Relaxed structures: Fm-3m K2PtCl6(100) on P21/c Ag2SiS3(001)

1 cell of K2PtCl6(100) on 1 of Ag2SiS3(001), with [01-1] along [100]; the film is strained by −3.2% and −3.6% in the plane and +3.6% along its normal. The learned potential PET-MAD placed the film on the substrate, for up to three pairs of terminations. DFT then relaxed up to 6 Å on each side of the interface, with the rest of the substrate held and the rest of the film rigid, and the same atoms of each slab alone.

The interface (16 Ag, 24 Cl, 8 K, 4 Pt, 24 S and 8 Si atoms), relaxed in r2SCAN+rVV10:
84
Lattice="6.5875 0 0 0 6.6115 0 0 0 56" pbc="T T F"
Ag 4.303 3.221 6.667
S 6.163 1.689 6.827
S 2.569 4.848 6.801
Ag 0.416 3.919 7.668
S 3.099 1.187 8.458
Si 5.276 1.073 8.625
Si 3.235 5.642 8.62
S 5.388 5.536 8.895
Ag 1.721 2.577 10.042
S 5.896 2.011 10.396
S 2.267 4.996 10.376
Ag 4.195 3.529 11.534
Ag 0.806 0.223 11.565
S 2.739 1.676 12.661
S 5.68 5.317 12.713
Ag 3.27 5.88 13.193
S 6.185 2.176 14.153
Si 1.756 2.28 14.413
Si 6.295 4.332 14.45
S 1.866 4.436 14.71
Ag 4.781 0.731 15.67
S 2.371 1.294 16.15
S 5.312 4.935 16.202
Ag 3.855 3.083 17.329
Ag 0.658 6.388 17.298
S 5.789 1.629 18.425
S 2.142 4.6 18.477
Ag 6.32 4.037 18.957
S 2.647 1.13 19.918
Si 4.806 1.026 20.177
Si 2.757 5.585 20.215
S 4.916 5.482 20.474
Ag 1.243 2.574 21.434
S 5.421 2.011 21.914
S 1.774 4.982 21.966
Ag 0.318 0.223 23.093
Ag 3.708 3.529 23.062
S 2.266 1.655 24.214
S 5.216 5.296 24.222
Ag 2.789 5.845 24.693
S 5.721 2.172 25.668
Si 1.284 2.25 25.977
Si 5.811 4.329 25.983
S 1.398 4.42 26.253
Ag 4.213 0.645 27.003
S 1.94 1.34 27.743
S 4.841 4.916 27.733
Ag 0.094 6.467 28.377
Cl 5.252 2.024 29.515
K 2.469 3.86 29.718
Cl 0.057 5.994 31.104
Cl 3.419 0.01 31.406
Pt 5.371 1.255 31.697
Cl 0.702 2.541 32.034
Cl 4.063 3.073 32.29
Cl 5.503 0.659 33.968
K 2.31 1.076 34.356
K 5.675 4.236 34.551
Cl 2.292 4.447 34.59
Cl 3.824 2.649 36.92
Cl 0.557 2.892 36.918
Pt 2.312 4.409 36.916
Cl 4.069 5.923 36.91
Cl 0.798 6.168 36.914
Cl 2.312 4.412 39.249
K 2.311 1.104 39.416
K 5.606 4.409 39.424
Cl 5.605 1.099 39.59
Pt 5.606 1.103 41.921
Cl 0.775 2.617 41.915
Cl 4.092 2.862 41.919
Cl 0.53 5.955 41.925
Cl 3.851 6.198 41.922
Cl 5.605 1.106 44.253
K 5.605 4.404 44.409
K 2.31 1.095 44.475
Cl 2.314 4.392 44.639
Cl 0.68 2.75 46.941
Cl 3.942 2.746 46.948
Cl 0.682 6.057 46.927
Cl 3.945 6.053 46.925
Pt 2.312 4.402 46.966
K 5.606 4.417 48.93
Cl 2.311 4.418 49.324

The strained slab of Fm-3m K2PtCl6(100) alone (24 Cl, 8 K and 4 Pt atoms), relaxed in r2SCAN+rVV10:
36
Lattice="6.5875 0 0 0 6.6115 0 0 0 33.6" pbc="T T F"
Cl 5.628 1.063 6.917
K 2.338 1.064 7.309
Pt 5.63 1.054 9.263
Cl 0.678 2.698 9.308
Cl 4.004 2.707 9.308
Cl 0.669 6.011 9.29
Cl 3.996 6.021 9.296
Cl 5.633 1.046 11.589
K 5.632 4.356 11.749
K 2.34 1.052 11.808
Cl 2.334 4.361 11.972
Cl 3.846 2.605 14.301
Cl 0.58 2.848 14.299
Pt 2.334 4.365 14.298
Cl 4.091 5.879 14.292
Cl 0.821 6.124 14.296
Cl 2.335 4.368 16.631
K 2.333 1.06 16.798
K 5.628 4.365 16.806
Cl 5.628 1.056 16.972
Pt 5.628 1.059 19.303
Cl 0.797 2.573 19.297
Cl 4.114 2.818 19.3
Cl 0.552 5.911 19.306
Cl 3.874 6.154 19.304
Cl 5.628 1.062 21.635
K 5.628 4.36 21.791
K 2.332 1.051 21.857
Cl 2.337 4.348 22.021
Cl 0.703 2.706 24.323
Cl 3.964 2.703 24.329
Pt 2.335 4.358 24.348
Cl 0.704 6.013 24.309
Cl 3.967 6.009 24.306
K 5.629 4.373 26.312
Cl 2.333 4.374 26.706

The interface (16 Ag, 24 Cl, 8 K, 4 Pt, 24 S and 8 Si atoms), relaxed in r2SCAN+rVV10:
84
Lattice="6.5875 0 0 0 6.6115 0 0 0 57.6" pbc="T T F"
Ag 1.052 6.537 7.196
S 6.018 1.668 7.272
S 2.569 4.672 7.416
Ag 0.326 3.821 8.203
S 3.085 1.165 8.977
Si 5.247 1.034 9.112
Si 3.2 5.605 9.183
S 5.347 5.491 9.425
Ag 1.731 2.574 10.568
S 5.893 2.005 10.862
S 2.252 4.991 10.956
Ag 0.806 0.223 12.085
Ag 4.195 3.529 12.054
S 2.739 1.676 13.182
S 5.68 5.317 13.234
Ag 3.27 5.88 13.713
S 6.185 2.176 14.674
Si 1.756 2.28 14.933
Si 6.295 4.332 14.971
S 1.866 4.436 15.23
Ag 4.781 0.731 16.191
S 2.371 1.294 16.671
S 5.312 4.935 16.722
Ag 3.855 3.083 17.85
Ag 0.658 6.388 17.819
S 5.789 1.629 18.946
S 2.142 4.6 18.998
Ag 6.32 4.037 19.478
S 2.647 1.13 20.438
Si 4.806 1.026 20.698
Si 2.757 5.585 20.735
S 4.916 5.482 20.994
Ag 1.243 2.574 21.955
S 5.421 2.011 22.435
S 1.774 4.982 22.487
Ag 0.318 0.223 23.614
Ag 3.708 3.529 23.583
S 5.187 5.311 24.709
S 2.258 1.696 24.8
Ag 2.758 5.87 25.18
S 5.703 2.184 26.234
Si 5.783 4.348 26.469
Si 1.266 2.33 26.552
S 1.35 4.498 26.764
Ag 4.08 0.684 27.533
S 4.794 4.977 28.187
S 1.807 1.404 28.354
Ag 3.317 3.191 29.151
Cl 2.643 5.671 30.544
K 6.22 6.106 30.691
Cl 4.015 3.085 31.927
Cl 0.785 3.558 32.302
Pt 2.68 4.843 32.703
Cl 4.517 6.198 33.198
Cl 1.297 6.594 33.35
Cl 2.776 4.126 34.936
K 6.175 4.632 35.389
K 2.953 1.125 35.619
Cl 6.125 1.423 35.639
Pt 6.121 1.379 37.964
Cl 4.367 2.895 37.965
Cl 1.045 3.138 37.967
Cl 4.607 6.231 37.961
Cl 1.29 6.476 37.957
Cl 6.122 1.375 40.296
K 2.828 1.379 40.471
K 6.12 4.683 40.463
Cl 2.827 4.688 40.637
Cl 1.314 2.925 42.966
Cl 4.584 3.171 42.962
Pt 2.827 4.684 42.968
Cl 1.073 6.201 42.97
Cl 4.339 6.444 42.972
Cl 2.827 4.681 45.3
K 2.827 1.383 45.456
K 6.119 4.693 45.522
Cl 6.124 1.395 45.687
Pt 6.122 1.385 48.013
Cl 1.164 3.041 47.995
Cl 4.489 3.037 47.988
Cl 1.167 6.346 47.972
Cl 4.491 6.342 47.974
K 2.828 1.37 49.977
Cl 6.12 1.369 50.371
